Relaxed structures from a DFT study of the gas-phase oxidative addition Ru(CO)3 + H2 → RuH2(CO)3

They can include metastable forms and fragments. Learned potentials proposed many of the starting structures.

A free molecule (3 C, 2 H, 3 O and 1 Ru atoms, singlet), relaxed in ωB97X-D3(BJ):
9
pbc="F F F"
Ru -0.133 -0.23 0.301
C 1.228 0.537 1.445
O 1.968 1.09 2.108
C 1.048 -0.899 -1.108
O 1.736 -1.212 -1.961
C -1.812 -0.44 -0.639
O -2.816 -0.446 -1.174
H -1.122 0.454 1.423
H -0.097 1.146 -0.395
